Relaxed crystal structures

Li4GeO4 (Cmcm), relaxed in r2SCAN+rVV10:
{"group": "Cmcm", "cell": {"a": 7.731, "b": 7.28, "c": 6.022}, "sites": [["Li", "8e", 0.1609, 0, 0], ["Li", "8g", 0.3522, 0.2283, 0.25], ["Ge", "4c", 0, 0.3405, 0.25], ["O", "8f", 0, 0.2043, 0.0062], ["O", "8g", 0.1956, 0.4641, 0.25]]}

Li4Sr3Ge2N6 (C2/m), relaxed in r2SCAN+rVV10:
{"group": "C2/m", "cell": {"a": 6.208, "b": 10.481, "c": 5.984, "beta": 89.18}, "sites": [["Sr", "2a", 0, 0, 0], ["Sr", "4g", 0, 0.3234, 0], ["Ge", "4i", 0.3187, 0, 0.6211], ["Li", "8j", 0.3415, 0.3228, 0.6112], ["N", "4i", 0.3683, 0, 0.3026], ["N", "8j", 0.1852, 0.151, 0.7252]]}

Li5GeN3 (C2/m), relaxed in r2SCAN+rVV10:
{"group": "C2/m", "cell": {"a": 5.85, "b": 10.024, "c": 5.867, "beta": 108.5}, "sites": [["Ge", "4i", 0.139, 0, 0.859], ["Li", "4i", 0.3927, 0, 0.6191], ["Li", "8j", 0.1169, 0.3234, 0.8724], ["Li", "8j", 0.367, 0.3267, 0.6191], ["N", "4i", 0.2115, 0, 0.2085], ["N", "8j", 0.2445, 0.1544, 0.7511]]}

Li5GeN3 (Imm2), relaxed in r2SCAN+rVV10:
{"group": "Imm2", "cell": {"a": 3.29, "b": 10.137, "c": 4.816}, "sites": [["Ge", "2a", 0, 0, 0], ["Li", "2a", 0, 0, 0.5085], ["Li", "4d", 0, 0.3385, 0.0491], ["Li", "4d", 0, 0.3132, 0.5444], ["N", "2b", 0.5, 0, 0.2426], ["N", "4d", 0, 0.1544, 0.7995]]}

Li6GeCN2 (Imm2), relaxed in r2SCAN+rVV10:
{"group": "Imm2", "cell": {"a": 3.413, "b": 10.685, "c": 4.969}, "sites": [["Ge", "2a", 0, 0, 0], ["Li", "4d", 0, 0.0971, 0.4476], ["Li", "4d", 0, 0.322, 0.1252], ["Li", "4d", 0, 0.3245, 0.5792], ["C", "2b", 0.5, 0, 0.2616], ["N", "4d", 0, 0.1617, 0.8282]]}

Li5GeP3 (C2/m), relaxed in r2SCAN+rVV10:
{"group": "C2/m", "cell": {"a": 7.115, "b": 12.321, "c": 7.12, "beta": 108.22}, "sites": [["Ge", "4i", 0.1393, 0, 0.8596], ["Li", "4i", 0.385, 0, 0.6198], ["Li", "8j", 0.1255, 0.3271, 0.8792], ["Li", "8j", 0.3793, 0.3309, 0.6253], ["P", "4i", 0.2149, 0, 0.2129], ["P", "8j", 0.2493, 0.1569, 0.7482]]}

Li5GeN3 (Pmmn), relaxed in r2SCAN+rVV10:
{"group": "Pmmn", "origin": 1, "cell": {"a": 3.3, "b": 10.137, "c": 4.825}, "sites": [["Ge", "2a", 0, 0, 0.939], ["Li", "2a", 0, 0, 0.4492], ["Li", "4e", 0, 0.3186, 0.0251], ["Li", "4e", 0, 0.3314, 0.5186], ["N", "2b", 0, 0.5, 0.8202], ["N", "4e", 0, 0.1551, 0.741]]}

Li5GeN3 (C2221), relaxed in r2SCAN+rVV10:
{"group": "C222_1", "cell": {"a": 14.122, "b": 4.831, "c": 4.76}, "sites": [["Ge", "4a", 0.0847, 0, 0], ["Li", "4a", 0.26, 0, 0], ["Li", "4a", 0.4197, 0, 0], ["Li", "4a", 0.5827, 0, 0], ["Li", "4a", 0.7464, 0, 0], ["Li", "4a", 0.9068, 0, 0], ["N", "4b", 0, 0.2151, 0.25], ["N", "8c", 0.1582, 0.7674, 0.2212]]}
